Relaxed crystal structures

AuGaTe2 (P42/mbc), relaxed in r2SCAN+rVV10:
{"group": "P4_2/mbc", "cell": {"a": 8.133, "c": 6.639}, "sites": [["Au", "4c", 0, 0.5, 0], ["Ga", "4b", 0, 0, 0.25], ["Te", "8h", 0.2092, 0.144, 0]]}

NaAuGa2Te4 (I-4), relaxed in r2SCAN+rVV10:
{"group": "I-4", "cell": {"a": 6.51, "c": 11.854}, "sites": [["Na", "2a", 0, 0, 0], ["Au", "2c", 0, 0.5, 0.25], ["Ga", "2b", 0, 0, 0.5], ["Ga", "2d", 0, 0.5, 0.75], ["Te", "8g", 0.2786, 0.2628, 0.1307]]}

NaAuGa2Te4 (P1), relaxed in r2SCAN+rVV10:
{"group": "P1", "cell": {"a": 6.617, "b": 6.689, "c": 7.039, "alpha": 113.57, "beta": 115.13, "gamma": 94.98}, "sites": [["Na", "1a", 0, 0, 0], ["Au", "1a", 0.2425, 0.8803, 0.4028], ["Ga", "1a", 0.5389, 0.5072, 0.9402], ["Ga", "1a", 0.8032, 0.293, 0.4599], ["Te", "1a", 0.1471, 0.1741, 0.7175], ["Te", "1a", 0.4575, 0.8908, 0.1639], ["Te", "1a", 0.5963, 0.5724, 0.6233], ["Te", "1a", 0.9146, 0.4464, 0.2125]]}

NaTlGa2Te3 (C2/m), relaxed in r2SCAN+rVV10:
{"group": "C2/m", "cell": {"a": 7.453, "b": 13.117, "c": 9.29, "beta": 106.78}, "sites": [["Tl", "2b", 0, 0.5, 0], ["Tl", "2c", 0, 0, 0.5], ["Na", "4h", 0, 0.6624, 0.5], ["Ga", "8j", 0.046, 0.1647, 0.1364], ["Te", "4i", 0.2496, 0, 0.2531], ["Te", "8j", 0.2624, 0.3227, 0.2589]]}

RbTlGa2Te3 (C2/m), relaxed in r2SCAN+rVV10:
{"group": "C2/m", "cell": {"a": 7.65, "b": 13.096, "c": 9.82, "beta": 104.54}, "sites": [["Tl", "2b", 0, 0.5, 0], ["Tl", "2c", 0, 0, 0.5], ["Rb", "4h", 0, 0.6552, 0.5], ["Ga", "8j", 0.0407, 0.1706, 0.1277], ["Te", "4i", 0.221, 0, 0.2289], ["Te", "8j", 0.2558, 0.328, 0.2387]]}

RbTlGa2Te3 (C2/m), relaxed in r2SCAN+rVV10:
{"group": "C2/m", "cell": {"a": 9.52, "b": 13.203, "c": 8.098, "beta": 104.62}, "sites": [["Tl", "2b", 0, 0.5, 0], ["Tl", "2c", 0, 0, 0.5], ["Rb", "4h", 0, 0.6629, 0.5], ["Ga", "8j", 0.132, 0.1618, 0.0434], ["Te", "4i", 0.2308, 0, 0.2354], ["Te", "8j", 0.2488, 0.3269, 0.2217]]}

KTlGa2Te3 (P2/m), relaxed in r2SCAN+rVV10:
{"group": "P2/m", "cell": {"a": 8.54, "b": 13.112, "c": 8.639, "beta": 105.01}, "sites": [["Tl", "1b", 0, 0.5, 0], ["Tl", "1d", 0.5, 0, 0], ["Tl", "1c", 0, 0, 0.5], ["Tl", "1h", 0.5, 0.5, 0.5], ["K", "2k", 0, 0.6469, 0.5], ["K", "2l", 0.5, 0.1653, 0.5], ["Ga", "4o", 0.0457, 0.1629, 0.1431], ["Ga", "4o", 0.6467, 0.6734, 0.0395], ["Te", "2m", 0.2303, 0, 0.247], ["Te", "2n", 0.7244, 0.5, 0.2131], ["Te", "4o", 0.2448, 0.3226, 0.2267], ["Te", "4o", 0.7753, 0.8239, 0.2432]]}

RbTlGa2Te3 (P2/m), relaxed in r2SCAN+rVV10:
{"group": "P2/m", "cell": {"a": 8.615, "b": 13.097, "c": 8.824, "beta": 104.13}, "sites": [["Tl", "1b", 0, 0.5, 0], ["Tl", "1d", 0.5, 0, 0], ["Tl", "1c", 0, 0, 0.5], ["Tl", "1h", 0.5, 0.5, 0.5], ["Rb", "2k", 0, 0.6449, 0.5], ["Rb", "2l", 0.5, 0.1647, 0.5], ["Ga", "4o", 0.0439, 0.1636, 0.1395], ["Ga", "4o", 0.6451, 0.6748, 0.0391], ["Te", "2m", 0.223, 0, 0.2407], ["Te", "2n", 0.7164, 0.5, 0.206], ["Te", "4o", 0.2415, 0.3235, 0.2192], ["Te", "4o", 0.7741, 0.8257, 0.2364]]}

KTlGa2Te3 (C2/m), relaxed in r2SCAN+rVV10:
{"group": "C2/m", "cell": {"a": 9.403, "b": 13.253, "c": 7.903, "beta": 105.53}, "sites": [["Tl", "2b", 0, 0.5, 0], ["Tl", "2c", 0, 0, 0.5], ["K", "4h", 0, 0.6637, 0.5], ["Ga", "8j", 0.1341, 0.1602, 0.0437], ["Te", "4i", 0.2397, 0, 0.2428], ["Te", "8j", 0.2501, 0.3245, 0.23]]}
